Relaxed structures: P6/mmm NdGa2(10-11) on Fm-3m Mg2Si(111)

6 cells of NdGa2(10-11) on 8 of Mg2Si(111), with [4-51-3] along [2-31]; the film is strained by −1.1% and −2.4% in the plane and +1.3% along its normal. The learned potential PET-MAD placed the film on the substrate, for up to three pairs of terminations. DFT then relaxed up to 6 Å on each side of the interface, with the rest of the substrate held and the rest of the film rigid, and the same atoms of each slab alone.

The interface (60 Ga, 112 Mg, 30 Nd and 56 Si atoms), relaxed in r2SCAN+rVV10:
258
Lattice="-2.2351 11.6139 0 -11.1754 -3.8713 0 0 0 51.2" pbc="T T F"
Mg -11.175 -1.288 6.772
Mg -6.705 -1.288 6.772
Mg -8.94 2.583 6.772
Mg -4.47 2.584 6.772
Mg -11.175 6.455 6.772
Mg -6.705 6.455 6.772
Mg -2.235 6.455 6.772
Mg -4.47 10.326 6.772
Si -8.94 0.001 7.451
Si -4.47 0.001 7.451
Si 0 0.001 7.451
Si -11.175 3.872 7.451
Si -6.705 3.872 7.451
Si -2.235 3.872 7.451
Si -8.94 7.744 7.451
Si -4.47 7.744 7.451
Mg -8.939 -2.58 8.442
Mg -11.174 1.291 8.442
Mg -6.704 1.291 8.442
Mg -2.234 1.291 8.442
Mg -8.939 5.162 8.442
Mg -4.469 5.162 8.442
Mg -6.704 9.034 8.442
Mg -2.234 9.034 8.442
Mg -8.939 0.001 10.221
Mg -4.469 0.001 10.221
Mg 0.001 0 10.221
Mg -11.174 3.872 10.221
Mg -6.704 3.872 10.221
Mg -2.234 3.872 10.221
Mg -8.939 7.743 10.221
Mg -4.469 7.743 10.221
Si -8.94 -2.58 11.154
Si -11.175 1.291 11.154
Si -6.705 1.291 11.154
Si -2.235 1.291 11.154
Si -8.94 5.162 11.154
Si -4.47 5.162 11.154
Si -6.705 9.034 11.154
Si -2.235 9.034 11.154
Mg -11.175 -1.29 12.05
Mg -6.705 -1.29 12.05
Mg -8.94 2.581 12.05
Mg -4.47 2.581 12.05
Mg -11.175 6.452 12.05
Mg -6.705 6.452 12.05
Mg -2.235 6.452 12.05
Mg -4.47 10.323 12.05
Mg -8.94 -2.581 13.875
Mg -11.175 1.29 13.875
Mg -6.705 1.29 13.875
Mg -2.235 1.29 13.875
Mg -8.94 5.162 13.875
Mg -4.47 5.162 13.875
Mg -6.705 9.033 13.875
Mg -2.235 9.033 13.875
Si -11.175 -1.29 14.787
Si -6.705 -1.29 14.787
Si -8.94 2.581 14.787
Si -4.47 2.581 14.787
Si -11.175 6.452 14.787
Si -6.705 6.452 14.787
Si -2.235 6.452 14.787
Si -4.47 10.323 14.787
Mg -8.94 0 15.7
Mg -4.47 0 15.7
Mg 0 0 15.7
Mg -11.175 3.871 15.7
Mg -6.705 3.871 15.7
Mg -2.235 3.871 15.7
Mg -8.94 7.743 15.7
Mg -4.47 7.743 15.7
Mg -11.175 -1.29 17.525
Mg -6.705 -1.29 17.525
Mg -8.94 2.581 17.525
Mg -4.47 2.581 17.525
Mg -11.175 6.452 17.525
Mg -6.705 6.452 17.525
Mg -2.235 6.452 17.525
Mg -4.47 10.323 17.525
Si -8.94 0 18.437
Si -4.47 0 18.437
Si 0 0 18.437
Si -11.175 3.871 18.437
Si -6.705 3.871 18.437
Si -2.235 3.871 18.437
Si -8.94 7.743 18.437
Si -4.47 7.743 18.437
Mg -8.94 -2.581 19.35
Mg -11.175 1.29 19.35
Mg -6.705 1.29 19.35
Mg -2.235 1.29 19.35
Mg -8.94 5.162 19.35
Mg -4.47 5.162 19.35
Mg -6.705 9.033 19.35
Mg -2.235 9.033 19.35
Mg -8.94 0 21.174
Mg -4.47 0 21.174
Mg 0 0 21.174
Mg -11.175 3.871 21.174
Mg -6.705 3.871 21.174
Mg -2.235 3.871 21.174
Mg -8.94 7.743 21.174
Mg -4.47 7.743 21.174
Si -8.94 -2.581 22.087
Si -11.175 1.29 22.087
Si -6.705 1.29 22.087
Si -2.235 1.29 22.087
Si -8.94 5.162 22.087
Si -4.47 5.162 22.087
Si -6.705 9.033 22.087
Si -2.235 9.033 22.087
Mg -11.175 -1.29 22.999
Mg -6.705 -1.29 22.999
Mg -8.94 2.581 22.999
Mg -4.47 2.581 22.999
Mg -11.175 6.452 22.999
Mg -6.705 6.452 22.999
Mg -2.235 6.452 22.999
Mg -4.47 10.323 22.999
Mg -8.94 -2.581 24.824
Mg -11.175 1.29 24.824
Mg -6.705 1.29 24.824
Mg -2.235 1.29 24.824
Mg -8.94 5.162 24.824
Mg -4.47 5.162 24.824
Mg -6.705 9.033 24.824
Mg -2.235 9.033 24.824
Si -11.164 -1.278 25.734
Si -6.732 -1.3 25.724
Si -4.477 2.587 25.702
Si -6.711 6.45 25.705
Si -4.461 10.334 25.718
Si -8.948 2.57 25.813
Si -11.183 6.423 25.785
Si -2.211 6.478 25.758
Mg -4.487 -0.017 26.621
Mg -6.717 3.876 26.644
Mg -8.961 7.734 26.614
Mg -11.168 -3.857 26.699
Mg -8.939 -0.004 26.676
Mg -11.152 3.859 26.692
Mg -2.235 3.895 26.652
Mg -4.467 7.75 26.656
Mg -4.486 2.577 28.386
Mg -6.721 6.493 28.394
Mg -4.466 10.335 28.44
Mg -11.145 -1.327 28.453
Mg -6.688 -1.269 28.459
Mg -2.156 6.46 28.516
Mg -8.924 2.574 28.627
Mg -11.185 6.413 28.564
Si -4.492 -0.012 29.318
Si -2.282 3.9 29.344
Si -8.936 7.726 29.331
Si -6.683 3.881 29.401
Si -4.526 7.784 29.361
Si -11.173 -3.843 29.464
Si -8.833 -0.009 29.572
Si -11.085 3.809 29.871
Mg -4.466 5.27 29.988
Mg -2.308 1.326 30.062
Mg -6.68 9.129 30.199
Mg -8.866 -2.699 30.341
Mg -2.335 8.955 30.275
Mg -11.202 0.941 30.362
Mg -6.433 1.394 30.36
Mg -8.716 5.257 30.374
Ga -5.939 4.502 32.049
Ga -8.477 7.836 31.96
Ga -8.864 -0.517 32.156
Ga -11.536 2.744 32.318
Ga -3.242 1.334 32.517
Nd -0.287 1.078 32.639
Nd -8.54 2.496 32.585
Nd -2.84 4.266 32.607
Nd -5.834 -0.797 32.747
Nd -11.121 5.695 32.653
Nd -5.396 7.534 32.657
Ga -2.87 9.791 32.671
Ga -5.452 2.254 32.967
Ga -7.942 5.617 33.038
Ga -5.072 10.616 33.044
Ga -8.3 -2.795 33.053
Ga -10.958 0.425 33.076
Ga -2.426 7.471 33.147
Ga -9.176 4.59 34.935
Ga -6.547 1.369 35.001
Ga -0.984 3.271 34.964
Ga -3.597 6.447 34.999
Ga -11.777 7.819 34.969
Ga -6.169 9.724 35.044
Nd -9.024 -0.672 35.375
Nd -11.635 2.543 35.446
Nd -6.066 4.455 35.383
Nd -8.657 7.698 35.389
Nd -3.462 1.222 35.505
Nd -3.089 9.6 35.585
Ga -5.91 -0.793 35.897
Ga -0.277 1.17 35.928
Ga -8.508 2.453 35.876
Ga -2.904 4.356 35.917
Ga -11.088 5.691 35.907
Ga -5.537 7.564 35.889
Ga -7.091 -1.779 37.768
Ga -1.504 0.156 37.768
Ga -9.699 1.447 37.768
Ga -4.111 3.382 37.768
Ga -12.307 4.673 37.768
Ga -6.719 6.609 37.768
Nd -6.558 1.358 38.244
Nd -0.97 3.294 38.244
Nd -9.166 4.584 38.244
Nd -3.578 6.52 38.244
Nd -11.773 7.81 38.244
Nd -6.186 9.746 38.244
Ga -9.005 -0.666 38.72
Ga -3.417 1.269 38.72
Ga -11.612 2.56 38.72
Ga -6.024 4.495 38.72
Ga -8.632 7.722 38.72
Ga -3.044 9.657 38.72
Ga -10.22 -1.674 40.629
Ga -4.633 0.262 40.629
Ga -7.24 3.488 40.629
Ga -1.653 5.423 40.629
Ga -9.848 6.714 40.629
Ga -4.26 8.649 40.629
Nd -7.033 -1.723 41.046
Nd -1.445 0.213 41.046
Nd -9.64 1.503 41.046
Nd -4.053 3.439 41.046
Nd -12.248 4.729 41.046
Nd -6.66 6.665 41.046
Ga -6.429 1.47 41.767
Ga -0.842 3.406 41.767
Ga -9.037 4.696 41.767
Ga -3.449 6.632 41.767
Ga -11.644 7.922 41.767
Ga -6.057 9.858 41.767
Ga -7.834 0.293 43.475
Ga -2.246 2.228 43.475
Ga -10.442 3.519 43.475
Ga -4.854 5.455 43.475
Ga -13.049 6.745 43.475
Ga -7.462 8.681 43.475
Nd -10.272 -1.704 44.08
Nd -4.684 0.232 44.08
Nd -7.292 3.458 44.08
Nd -1.704 5.394 44.08
Nd -9.899 6.684 44.08
Nd -4.312 8.62 44.08
Ga -7.29 -1.943 44.317
Ga -1.702 -0.008 44.317
Ga -9.897 1.283 44.317
Ga -4.31 3.218 44.317
Ga -12.505 4.509 44.317
Ga -6.917 6.444 44.317

The strained slab of P6/mmm NdGa2(10-11) alone (60 Ga and 30 Nd atoms), relaxed in r2SCAN+rVV10:
90
Lattice="-2.2351 11.6139 0 -11.1754 -3.8713 0 0 0 25.6" pbc="T T F"
Ga -8.817 -0.472 6.839
Ga -3.23 1.463 6.84
Ga -11.425 2.754 6.84
Ga -5.837 4.689 6.84
Ga -8.445 7.915 6.84
Ga -2.857 9.851 6.84
Nd -5.856 -0.722 7.18
Nd -0.269 1.214 7.179
Nd -8.464 2.504 7.179
Nd -2.876 4.439 7.179
Nd -11.072 5.73 7.179
Nd -5.484 7.666 7.179
Ga -8.295 -2.728 7.658
Ga -2.707 -0.792 7.658
Ga -10.902 0.498 7.658
Ga -5.314 2.434 7.658
Ga -7.922 5.66 7.658
Ga -2.335 7.595 7.657
Ga -6.606 1.359 9.472
Ga -1.018 3.294 9.472
Ga -9.213 4.585 9.472
Ga -3.626 6.52 9.472
Ga -11.821 7.811 9.472
Ga -6.233 9.747 9.472
Nd -9.042 -0.658 10.029
Nd -3.454 1.278 10.029
Nd -11.649 2.568 10.029
Nd -6.062 4.504 10.029
Nd -8.669 7.73 10.029
Nd -3.081 9.666 10.029
Ga -5.846 -0.697 10.507
Ga -0.258 1.238 10.507
Ga -8.453 2.529 10.507
Ga -2.865 4.465 10.507
Ga -11.061 5.755 10.507
Ga -5.473 7.691 10.507
Ga -7.078 -1.721 12.33
Ga -1.49 0.215 12.33
Ga -9.685 1.505 12.33
Ga -4.098 3.441 12.33
Ga -12.293 4.731 12.33
Ga -6.705 6.667 12.33
Nd -6.545 1.416 12.806
Nd -0.957 3.352 12.806
Nd -9.152 4.642 12.806
Nd -3.564 6.578 12.806
Nd -11.76 7.868 12.806
Nd -6.172 9.804 12.806
Ga -8.991 -0.608 13.282
Ga -3.403 1.328 13.282
Ga -11.599 2.618 13.282
Ga -6.011 4.554 13.282
Ga -8.618 7.78 13.282
Ga -3.031 9.715 13.282
Ga -10.207 -1.616 15.191
Ga -4.619 0.32 15.191
Ga -7.227 3.546 15.191
Ga -1.639 5.481 15.191
Ga -9.834 6.772 15.191
Ga -4.247 8.707 15.191
Nd -7.019 -1.665 15.608
Nd -1.432 0.271 15.608
Nd -9.627 1.561 15.608
Nd -4.039 3.497 15.608
Nd -12.235 4.787 15.608
Nd -6.647 6.723 15.608
Ga -6.416 1.528 16.329
Ga -0.828 3.464 16.329
Ga -9.023 4.754 16.329
Ga -3.436 6.69 16.329
Ga -11.631 7.98 16.329
Ga -6.043 9.916 16.329
Ga -7.821 0.351 18.037
Ga -2.233 2.287 18.037
Ga -10.428 3.577 18.037
Ga -4.841 5.513 18.037
Ga -13.036 6.803 18.037
Ga -7.448 8.739 18.037
Nd -10.258 -1.645 18.642
Nd -4.671 0.29 18.642
Nd -7.278 3.516 18.642
Nd -1.69 5.452 18.642
Nd -9.886 6.742 18.642
Nd -4.298 8.678 18.642
Ga -7.276 -1.885 18.88
Ga -1.688 0.05 18.88
Ga -9.884 1.341 18.88
Ga -4.296 3.276 18.88
Ga -12.491 4.567 18.88
Ga -6.904 6.502 18.88
